Relaxed structures: Fm-3m CaF2(110) on Pmc21 AlInN2(100) [wurtzite (11-20)]

3 cells of CaF2(110) on 2 of AlInN2(100), with [001] along [001]; the film is strained by +0.1% and −1.1% in the plane and +0.4% along its normal. The learned potential PET-MAD placed the film on the substrate, for up to three pairs of terminations. DFT then relaxed up to 6 Å on each side of the interface, with the rest of the substrate held and the rest of the film rigid, and the same atoms of each slab alone.

The interface (24 Al, 30 Ca, 60 F, 24 In and 48 N atoms), relaxed in r2SCAN+rVV10:
186
Lattice="5.3682 0 0 0 11.5243 0 0 0 51.2" pbc="T T F"
In 2.756 0.914 6.799
N 4.811 1.071 6.757
N 2.125 4.695 6.759
In 0.07 4.851 6.796
In 2.756 6.677 6.799
N 4.811 6.833 6.757
N 2.125 10.457 6.759
In 0.07 10.613 6.796
Al 5.357 1.952 8.318
N 1.869 2.113 8.303
N 4.555 3.653 8.302
Al 2.674 3.813 8.318
Al 5.357 7.714 8.318
N 1.869 7.875 8.303
N 4.555 9.415 8.302
Al 2.674 9.576 8.318
In 2.675 1.01 9.981
N 4.859 1.095 9.985
N 2.175 4.669 9.986
In 5.359 4.753 9.982
In 2.675 6.772 9.981
N 4.859 6.857 9.985
N 2.175 10.431 9.986
In 5.359 10.515 9.982
Al 0.011 1.957 11.617
N 1.888 2.109 11.617
N 4.572 3.653 11.617
Al 2.695 3.805 11.617
Al 0.011 7.719 11.617
N 1.888 7.871 11.617
N 4.572 9.415 11.617
Al 2.695 9.568 11.617
In 2.688 1.014 13.262
N 4.87 1.093 13.262
In 0.004 4.748 13.262
N 2.185 4.669 13.262
In 2.688 6.776 13.262
N 4.87 6.855 13.262
N 2.185 10.431 13.262
In 0.004 10.511 13.262
Al 0.011 1.957 14.906
N 1.888 2.109 14.906
N 4.572 3.653 14.906
Al 2.695 3.805 14.906
Al 0.011 7.719 14.906
N 1.888 7.871 14.906
N 4.572 9.415 14.906
Al 2.695 9.568 14.906
In 2.688 1.014 16.549
N 4.87 1.093 16.549
In 0.004 4.748 16.549
N 2.185 4.669 16.549
In 2.688 6.776 16.549
N 4.87 6.855 16.549
N 2.185 10.431 16.549
In 0.004 10.511 16.549
Al 0.011 1.957 18.194
N 1.888 2.109 18.194
N 4.572 3.653 18.194
Al 2.695 3.805 18.194
Al 0.011 7.719 18.194
N 1.888 7.871 18.194
N 4.572 9.415 18.194
Al 2.695 9.568 18.194
In 2.688 1.014 19.838
N 4.87 1.093 19.838
In 0.004 4.748 19.838
N 2.185 4.669 19.838
In 2.688 6.776 19.838
N 4.87 6.855 19.838
N 2.185 10.431 19.838
In 0.004 10.511 19.838
Al 2.711 3.81 21.428
Al 2.693 9.537 21.439
Al 0.018 1.959 21.477
N 1.904 2.113 21.485
N 4.594 3.671 21.526
Al 0.016 7.722 21.486
N 1.905 7.831 21.505
N 4.581 9.433 21.511
N 2.103 10.437 23.005
In 2.678 0.932 23.103
N 4.865 1.108 23.121
N 2.183 4.677 23.073
N 4.861 6.839 23.113
In 0.013 4.778 23.221
In 2.684 6.802 23.252
In 5.3 10.495 23.272
Al 2.848 3.493 24.31
Al 2.63 9.517 24.515
Al 0.112 2.05 24.674
Al 0.036 7.789 24.677
N 1.95 2.025 24.792
N 1.844 7.909 24.844
N 4.431 9.345 24.837
N 4.554 3.691 24.906
F 2.076 10.462 25.975
F 5.076 1.117 26.1
F 4.829 6.832 26.141
Ca 3.018 0.891 26.828
Ca 3.731 4.876 26.952
Ca 3.38 8.563 27.016
F 2.57 3.036 27.414
F 2.435 6.56 27.413
F 4.002 10.575 27.8
F 4.988 4.79 28.729
F 2.004 0.818 28.87
F 4.764 8.346 28.871
F 2.011 8.78 28.904
Ca 0.556 10.586 28.902
F 4.782 1.22 28.965
Ca 0.966 2.882 29.056
Ca 0.957 6.701 29.055
F 2.183 4.796 29.245
Ca 3.515 0.934 30.843
F 2.244 2.803 30.932
F 4.933 2.96 30.913
Ca 3.568 4.796 30.948
F 4.913 6.668 30.903
F 2.235 6.789 30.937
Ca 3.494 8.666 30.853
F 4.834 10.54 30.855
F 2.136 10.571 30.893
F 2.199 0.96 32.823
F 4.883 0.96 32.823
Ca 0.857 2.88 32.823
F 2.199 4.801 32.823
F 4.883 4.801 32.823
Ca 0.857 6.722 32.823
F 2.199 8.642 32.823
F 4.883 8.642 32.823
Ca 0.857 10.563 32.823
Ca 3.541 0.96 34.748
F 2.199 2.88 34.748
F 4.883 2.88 34.748
Ca 3.541 4.801 34.748
F 2.199 6.722 34.748
F 4.883 6.722 34.748
Ca 3.541 8.642 34.748
F 2.199 10.563 34.748
F 4.883 10.563 34.748
F 2.199 0.96 36.674
F 4.883 0.96 36.674
Ca 0.857 2.88 36.674
F 2.199 4.801 36.674
F 4.883 4.801 36.674
Ca 0.857 6.722 36.674
F 2.199 8.642 36.674
F 4.883 8.642 36.674
Ca 0.857 10.563 36.674
Ca 3.541 0.96 38.6
F 2.199 2.88 38.6
F 4.883 2.88 38.6
Ca 3.541 4.801 38.6
F 2.199 6.722 38.6
F 4.883 6.722 38.6
Ca 3.541 8.642 38.6
F 2.199 10.563 38.6
F 4.883 10.563 38.6
F 2.204 0.958 40.537
F 4.881 0.958 40.537
Ca 0.858 2.88 40.504
F 2.204 4.8 40.537
F 4.881 4.799 40.537
Ca 0.858 6.722 40.504
F 2.204 8.641 40.537
F 4.881 8.641 40.537
Ca 0.858 10.563 40.504
F 2.203 2.878 42.429
F 4.876 2.877 42.43
F 2.203 6.719 42.429
F 4.876 6.719 42.43
F 2.203 10.56 42.429
F 4.876 10.56 42.43
Ca 3.541 0.957 42.528
Ca 3.541 4.798 42.528
Ca 3.541 8.64 42.528
Ca 0.857 2.876 44.214
Ca 0.857 6.718 44.214
Ca 0.857 10.559 44.214
F 2.138 0.957 44.393
F 4.946 0.955 44.396
F 2.138 4.798 44.393
F 4.946 4.797 44.396
F 2.138 8.639 44.393
F 4.946 8.638 44.396

The strained slab of Fm-3m CaF2(110) alone (30 Ca and 60 F atoms), relaxed in r2SCAN+rVV10:
90
Lattice="5.3682 0 0 0 11.5243 0 0 0 30.72" pbc="T T F"
F 2.266 2.876 6.698
F 4.835 2.876 6.698
F 2.266 6.717 6.698
F 4.835 6.717 6.698
F 2.266 10.559 6.698
F 4.835 10.559 6.698
Ca 3.55 0.955 6.859
Ca 3.55 4.796 6.859
Ca 3.55 8.638 6.859
Ca 0.866 2.876 8.556
Ca 0.866 6.718 8.556
Ca 0.866 10.559 8.556
F 2.203 0.955 8.651
F 4.897 0.956 8.651
F 2.203 4.797 8.651
F 4.897 4.797 8.651
F 2.203 8.638 8.65
F 4.897 8.638 8.651
F 2.206 2.877 10.543
F 4.894 2.877 10.543
F 2.206 6.718 10.543
F 4.894 6.718 10.543
F 2.205 10.56 10.543
F 4.894 10.56 10.543
Ca 3.55 0.956 10.575
Ca 3.55 4.798 10.575
Ca 3.55 8.639 10.575
F 2.208 0.957 12.472
F 4.892 0.957 12.472
Ca 0.866 2.878 12.472
F 2.208 4.798 12.472
F 4.892 4.798 12.472
Ca 0.866 6.719 12.472
F 2.208 8.64 12.472
F 4.892 8.64 12.472
Ca 0.866 10.56 12.472
Ca 3.55 0.957 14.398
F 2.208 2.878 14.398
F 4.892 2.878 14.398
Ca 3.55 4.798 14.398
F 2.208 6.719 14.398
F 4.892 6.719 14.398
Ca 3.55 8.64 14.398
F 2.208 10.56 14.398
F 4.892 10.56 14.398
F 2.208 0.957 16.323
F 4.892 0.957 16.323
Ca 0.866 2.878 16.323
F 2.208 4.798 16.323
F 4.892 4.798 16.323
Ca 0.866 6.719 16.323
F 2.208 8.64 16.323
F 4.892 8.64 16.323
Ca 0.866 10.56 16.323
Ca 3.55 0.957 18.249
F 2.208 2.878 18.249
F 4.892 2.878 18.249
Ca 3.55 4.798 18.249
F 2.208 6.719 18.249
F 4.892 6.719 18.249
Ca 3.55 8.64 18.249
F 2.208 10.56 18.249
F 4.892 10.56 18.249
F 2.213 0.956 20.186
F 4.89 0.955 20.186
Ca 0.866 2.878 20.153
F 2.213 4.797 20.186
F 4.89 4.797 20.186
Ca 0.866 6.719 20.153
F 2.213 8.639 20.186
F 4.89 8.638 20.186
Ca 0.866 10.56 20.153
F 2.212 2.875 22.078
F 4.885 2.875 22.079
F 2.212 6.716 22.078
F 4.885 6.716 22.079
F 2.212 10.558 22.078
F 4.885 10.558 22.079
Ca 3.549 0.954 22.177
Ca 3.549 4.795 22.177
Ca 3.549 8.637 22.177
Ca 0.865 2.874 23.863
Ca 0.865 6.715 23.863
Ca 0.865 10.557 23.863
F 2.147 0.954 24.042
F 4.954 0.953 24.045
F 2.147 4.795 24.042
F 4.954 4.794 24.045
F 2.147 8.637 24.042
F 4.954 8.636 24.045

The interface (24 Al, 30 Ca, 60 F, 24 In and 48 N atoms), relaxed in r2SCAN+rVV10:
186
Lattice="5.3682 0 0 0 11.5243 0 0 0 51.2" pbc="T T F"
N 1.823 2.096 6.627
N 4.508 3.668 6.626
N 1.823 7.858 6.627
N 4.508 9.431 6.626
Al 0.074 2.176 6.941
Al 2.759 3.588 6.941
Al 0.074 7.938 6.941
Al 2.759 9.351 6.941
In 2.658 0.975 8.212
In 5.342 4.79 8.213
In 2.658 6.738 8.212
In 5.342 10.552 8.213
N 4.833 1.093 8.334
N 2.15 4.671 8.334
N 4.833 6.856 8.334
N 2.15 10.434 8.334
N 1.902 2.084 9.922
N 4.587 3.679 9.921
N 1.902 7.846 9.922
N 4.587 9.441 9.921
Al 0.015 1.969 9.97
Al 2.7 3.794 9.97
Al 0.015 7.731 9.97
Al 2.7 9.556 9.97
In 2.688 1.014 11.583
N 4.87 1.093 11.583
In 0.004 4.748 11.583
N 2.185 4.669 11.583
In 2.688 6.776 11.583
N 4.87 6.855 11.583
N 2.185 10.431 11.583
In 0.004 10.511 11.583
Al 0.011 1.957 13.227
N 1.888 2.109 13.227
N 4.572 3.653 13.227
Al 2.695 3.805 13.227
Al 0.011 7.719 13.227
N 1.888 7.871 13.227
N 4.572 9.415 13.227
Al 2.695 9.568 13.227
In 2.688 1.014 14.871
N 4.87 1.093 14.871
In 0.004 4.748 14.871
N 2.185 4.669 14.871
In 2.688 6.776 14.871
N 4.87 6.855 14.871
N 2.185 10.431 14.871
In 0.004 10.511 14.871
Al 0.011 1.957 16.515
N 1.888 2.109 16.515
N 4.572 3.653 16.515
Al 2.695 3.805 16.515
Al 0.011 7.719 16.515
N 1.888 7.871 16.515
N 4.572 9.415 16.515
Al 2.695 9.568 16.515
In 2.688 1.014 18.159
N 4.87 1.093 18.159
In 0.004 4.748 18.159
N 2.185 4.669 18.159
In 2.688 6.776 18.159
N 4.87 6.855 18.159
N 2.185 10.431 18.159
In 0.004 10.511 18.159
Al 0.011 1.957 19.803
N 1.888 2.109 19.803
N 4.572 3.653 19.803
Al 2.695 3.805 19.803
Al 0.011 7.719 19.803
N 1.888 7.871 19.803
N 4.572 9.415 19.803
Al 2.695 9.568 19.803
N 4.87 1.091 21.435
N 2.162 4.651 21.444
In 5.354 4.768 21.432
N 4.856 6.87 21.421
N 2.18 10.44 21.445
In 5.367 10.508 21.434
In 2.681 1.034 21.471
In 2.675 6.762 21.452
Al 0.008 1.971 23.074
N 4.527 3.636 23.064
Al 0.01 7.705 23.096
N 1.886 7.867 23.108
N 4.555 9.425 23.127
Al 2.666 9.555 23.107
N 1.898 2.086 23.196
Al 2.65 3.826 23.152
In 5.347 4.797 24.588
N 4.863 6.815 24.625
In 0.044 10.68 24.584
In 2.811 0.85 24.721
N 4.88 1.168 24.678
N 2.086 4.742 24.705
In 2.791 6.742 24.679
N 2.112 10.35 24.729
F 4.874 3.995 26.679
Ca 0.55 1.919 26.832
F 2.559 7.386 26.828
F 2.514 0.839 26.871
F 5.208 11.04 26.992
Ca 1.27 9.287 27.113
Ca 1.151 5.554 27.302
F 0.041 7.515 27.484
F 1.943 3.525 27.651
F 2.589 9.479 28.85
F 5.157 1.801 28.892
Ca 3.86 11.395 29.037
Ca 3.663 3.644 29.093
F 5.122 5.469 29.114
F 2.482 5.719 29.107
Ca 3.891 7.533 29.078
F 5.241 9.498 29.137
F 2.623 1.672 29.415
Ca 1.103 1.762 31.006
F 5.083 3.629 31.006
F 2.4 3.741 31.032
Ca 1.084 5.596 31.019
F 5.137 7.505 31.009
F 2.459 7.582 30.975
Ca 1.102 9.451 31.03
F 2.469 11.235 31.01
F 5.131 11.416 30.983
F 2.431 1.756 32.931
F 5.115 1.756 32.931
Ca 3.773 3.676 32.931
F 2.431 5.597 32.931
F 5.115 5.597 32.931
Ca 3.773 7.518 32.931
F 2.431 9.439 32.931
F 5.115 9.439 32.931
Ca 3.773 11.359 32.931
Ca 1.089 1.756 34.857
F 2.431 3.676 34.857
F 5.115 3.676 34.857
Ca 1.089 5.597 34.857
F 2.431 7.518 34.857
F 5.115 7.518 34.857
Ca 1.089 9.439 34.857
F 2.431 11.359 34.857
F 5.115 11.359 34.857
F 2.431 1.756 36.783
F 5.115 1.756 36.783
Ca 3.773 3.676 36.783
F 2.431 5.597 36.783
F 5.115 5.597 36.783
Ca 3.773 7.518 36.783
F 2.431 9.439 36.783
F 5.115 9.439 36.783
Ca 3.773 11.359 36.783
Ca 1.089 1.756 38.709
F 2.431 3.676 38.709
F 5.115 3.676 38.709
Ca 1.089 5.597 38.709
F 2.431 7.518 38.709
F 5.115 7.518 38.709
Ca 1.089 9.439 38.709
F 2.431 11.359 38.709
F 5.115 11.359 38.709
F 2.43 1.754 40.646
F 5.121 1.754 40.646
Ca 3.774 3.676 40.612
F 2.43 5.596 40.646
F 5.121 5.596 40.646
Ca 3.774 7.518 40.612
F 2.43 9.437 40.646
F 5.121 9.437 40.646
Ca 3.774 11.359 40.612
F 2.425 3.674 42.539
F 5.12 3.674 42.537
F 2.425 7.515 42.539
F 5.12 7.515 42.537
F 2.425 11.357 42.539
F 5.12 11.357 42.537
Ca 1.089 1.753 42.637
Ca 1.089 5.594 42.637
Ca 1.089 9.436 42.637
Ca 3.773 3.673 44.323
Ca 3.773 7.514 44.323
Ca 3.773 11.355 44.323
F 2.494 1.752 44.505
F 5.055 1.753 44.501
F 2.494 5.593 44.505
F 5.055 5.594 44.501
F 2.494 9.434 44.505
F 5.055 9.436 44.501
